Relaxed surfaces of BaO (Fm-3m)

Miller indices refer to the conventional cell with roughly a = 5.6 Å. A slab's termination, or an adsorbate's site, needn't be the most stable one. Unless it was free, the lattice is the bulk crystal's, which may come from another functional.

A (210) slab (13 Ba and 13 O atoms), relaxed in r2SCAN:
26
Lattice="5.544 0 0 -2.772 6.1984 0 0 0 30.6762" pbc="T T F"
Ba 0 0.19 7.982
O 2.772 0.196 8.207
Ba 2.772 2.433 9.242
O 0 2.281 9.278
Ba 0 4.874 10.218
O 2.772 5.079 10.184
O 2.772 1.332 11.607
Ba 0 1.19 11.666
O 0 3.726 12.888
Ba 2.772 3.71 12.888
Ba 0 6.17 14.072
O 2.772 6.156 14.145
Ba 0 2.479 15.338
O 2.772 2.479 15.338
O 0 5.001 16.531
Ba 2.772 4.987 16.604
O 0 1.233 17.788
Ba 2.772 1.249 17.788
Ba 0 3.769 19.01
O 2.772 3.627 19.069
Ba 0 0.084 20.459
O 0 6.078 20.492
Ba 2.772 2.526 21.434
O 0 2.678 21.398
O 2.772 4.763 22.469
Ba 0 4.768 22.694

A (311) slab (18 Ba and 18 O atoms), relaxed in r2SCAN:
36
Lattice="6.79 0 0 2.2633 7.5066 0 0 0 30.8443" pbc="T T F"
Ba 2.83 7.391 7.982
O 2.414 1.08 8.956
O 3.662 5.334 8.973
Ba 4.389 2.801 9.486
Ba 5.846 6.417 9.781
O 5.919 0.339 9.979
O 6.739 4.066 10.653
Ba 1.088 1.765 11.147
Ba 2.282 5.418 11.182
O 3.452 3.042 11.914
O 4.648 6.81 12.129
Ba 4.5 0.712 12.988
Ba 5.646 4.396 12.959
O 6.8 2.008 13.791
O 7.928 5.842 13.798
Ba 3.387 7.165 14.533
Ba 2.231 3.426 14.573
O 3.395 1.024 15.422
O 4.527 4.777 15.422
Ba 5.667 2.389 16.311
Ba 6.823 6.128 16.272
O 1.126 3.712 17.046
O 6.78 0.04 17.053
Ba 2.29 1.335 17.857
Ba 3.408 5.158 17.886
O 4.405 2.744 18.715
O 5.602 6.512 18.93
Ba 5.702 0.283 19.697
Ba 6.771 4.136 19.662
O 2.314 5.488 20.191
O 0.871 1.709 20.865
Ba 3.207 3.137 21.063
Ba 4.664 6.753 21.358
O 4.376 0.967 21.888
O 5.392 4.22 21.871
Ba 6.223 2.162 22.863
